Relaxed surfaces of TiScB4 (P6/mmm)

Miller indices refer to the conventional cell with roughly a = 3.1 Å, c = 6.7 Å. A slab's termination, or an adsorbate's site, needn't be the most stable one. Unless it was free, the lattice is the bulk crystal's, which may come from another functional.

A (0001) slab (16 B, 4 Sc and 4 Ti atoms), relaxed in r2SCAN:
24
Lattice="3.0721 0 0 0 5.321 0 0 0 28.469" pbc="T T F"
Sc 0 0 7.597
B 1.536 0.908 9.241
B 1.536 4.413 9.241
B 0 1.779 9.263
B 0 3.542 9.263
Ti 0 0 10.832
Ti 1.536 2.66 10.839
B 1.536 0.889 12.447
B 0 1.775 12.443
B 0 3.546 12.443
B 1.536 4.432 12.447
Sc 0 0 14.222
Sc 1.536 2.66 14.247
B 1.536 0.886 16.026
B 0 1.771 16.022
B 0 3.55 16.022
B 1.536 4.435 16.026
Ti 0 0 17.63
Ti 1.536 2.66 17.637
B 1.536 0.881 19.206
B 0 1.753 19.228
B 0 3.568 19.228
B 1.536 4.44 19.206
Sc 1.536 2.66 20.872

A (0001) slab (8 B, 2 Sc and 2 Ti atoms), relaxed in r2SCAN with the first 6 atoms held:
12
Lattice="3.0721 0 0 -1.536 2.6605 0 0 0 26.6777" pbc="T T F"
Ti 0 0 10.842
B 1.536 0.887 12.443
B 0 1.774 12.443
Sc 0 0 14.234
B 1.536 0.887 16.026
B 0 1.774 16.026
Sc 0 0 7.506
B 1.536 0.887 9.235
B 0 1.774 9.235
Ti 0 0 17.679
B 1.536 0.887 19.136
B 0 1.774 19.136

A (10-12) slab (20 B, 5 Sc and 5 Ti atoms), relaxed in r2SCAN:
30
Lattice="3.0721 0 0 0 8.6222 0 0 0 24.089" pbc="T T F"
B 1.536 0.762 7.614
Sc 0 2.674 7.747
B 0 5.319 7.743
Ti 1.536 6.956 7.919
B 0 0.191 8.089
B 1.536 4.686 8.256
B 0 7.674 9.547
B 1.536 3.519 9.621
Sc 1.536 1.035 9.975
Ti 0 5.312 10.005
B 1.536 7.137 10.246
B 0 2.976 10.323
B 0 1.884 11.734
B 1.536 6.051 11.659
Ti 1.536 3.697 12.045
Sc 0 8.008 12.045
B 1.536 1.342 12.43
B 0 5.509 12.355
B 1.536 0.256 13.843
B 0 4.418 13.766
Ti 0 2.082 14.084
Sc 1.536 6.358 14.114
B 1.536 3.874 14.468
B 0 8.341 14.542
B 1.536 2.707 15.833
B 0 7.202 16
Ti 1.536 0.437 16.17
B 0 2.074 16.346
Sc 0 4.72 16.342
B 1.536 6.631 16.475

A (10-13) slab (48 B, 12 Sc and 12 Ti atoms), relaxed in r2SCAN:
72
Lattice="3.0721 0 0 0 20.9507 0 0 0 25.2386" pbc="T T F"
Sc 0 2.428 7.472
B 0 4.847 7.893
B 1.536 15.274 7.916
B 1.536 4.134 8.282
B 0 14.582 8.343
Ti 0 16.807 8.34
Ti 1.536 6.409 8.398
B 0 19.223 8.516
B 1.536 8.817 8.571
B 0 8.175 8.923
B 1.536 18.605 8.859
Sc 1.536 0.153 9.087
Sc 0 10.673 9.05
B 1.536 2.696 9.375
B 0 13.17 9.408
B 0 2.004 9.919
B 1.536 12.473 9.935
Ti 0 4.365 10.107
B 0 6.774 10.134
Ti 1.536 14.815 10.082
B 1.536 17.227 10.088
B 1.536 6.108 10.708
B 0 16.573 10.681
Sc 1.536 8.628 10.929
Sc 0 19.089 10.896
B 0 0.646 11.065
B 1.536 11.124 11.073
B 1.536 20.924 11.644
B 0 10.461 11.662
Ti 1.536 2.346 11.778
Ti 0 12.825 11.755
B 0 15.22 11.846
B 1.536 4.753 11.868
B 0 4.081 12.437
B 1.536 14.543 12.415
Sc 0 6.591 12.637
Sc 1.536 17.066 12.601
B 0 9.114 12.823
B 1.536 19.576 12.802
B 1.536 8.438 13.392
B 0 18.904 13.371
Ti 0 0.361 13.461
Ti 1.536 10.833 13.484
B 0 2.733 13.595
B 1.536 13.196 13.576
B 1.536 2.061 14.173
B 0 12.534 14.165
Sc 1.536 4.568 14.342
Sc 0 15.03 14.31
B 0 17.55 14.53
B 1.536 7.085 14.557
B 1.536 16.884 15.104
Ti 1.536 19.292 15.131
B 0 6.43 15.15
Ti 0 8.843 15.156
B 1.536 0.703 15.32
B 0 11.184 15.303
B 1.536 10.488 15.831
B 0 0.011 15.864
Sc 0 2.554 16.151
Sc 1.536 12.984 16.189
B 1.536 15.483 16.316
B 0 5.053 16.379
B 1.536 4.435 16.723
B 0 14.841 16.667
Ti 0 17.248 16.84
Ti 1.536 6.851 16.899
B 1.536 9.076 16.896
B 0 19.524 16.957
B 0 8.383 17.323
B 1.536 18.81 17.346
Sc 1.536 0.278 17.767

A (11-24) slab (36 B, 9 Sc and 9 Ti atoms), relaxed in r2SCAN:
54
Lattice="5.321 0 0 0 9.1531 0 0 0 24.1361" pbc="T T F"
Sc 0 2.598 7.46
B 0.8 0.151 7.595
B 4.521 0.151 7.595
Ti 0 7.097 7.626
B 0.827 4.97 7.743
B 4.494 4.97 7.743
B 1.786 8.251 8.539
B 3.535 8.251 8.539
Sc 2.66 1.459 8.578
Ti 2.66 6.023 8.648
B 1.767 3.868 8.686
B 3.554 3.868 8.686
B 0.884 7.248 9.748
B 4.437 7.248 9.748
Sc 0 0.468 9.833
B 0.888 2.814 9.825
B 4.433 2.814 9.825
Ti 0 5.009 9.885
Ti 2.66 3.981 10.925
B 1.781 6.209 10.873
B 3.54 6.209 10.873
Sc 2.66 8.583 10.898
B 1.777 1.776 10.96
B 3.544 1.776 10.96
B 0.893 5.182 12.024
B 4.427 5.182 12.024
B 0.893 0.751 12.112
B 4.427 0.751 12.112
Ti 0 2.967 12.068
Sc 0 7.543 12.068
Ti 2.66 1.953 13.211
B 1.777 4.157 13.176
B 3.544 4.157 13.176
Sc 2.66 6.504 13.238
B 1.781 8.877 13.263
B 3.54 8.877 13.263
Ti 0 0.925 14.251
B 0.888 3.119 14.311
B 4.433 3.119 14.311
Sc 0 5.466 14.303
B 0.884 7.838 14.388
B 4.437 7.838 14.388
B 1.767 2.065 15.45
B 3.554 2.065 15.45
Ti 2.66 9.063 15.488
Sc 2.66 4.474 15.558
B 1.786 6.836 15.597
B 3.535 6.836 15.597
B 0.827 0.963 16.393
B 4.494 0.963 16.393
B 0.8 5.782 16.541
B 4.521 5.782 16.541
Ti 0 7.99 16.51
Sc 0 3.336 16.676
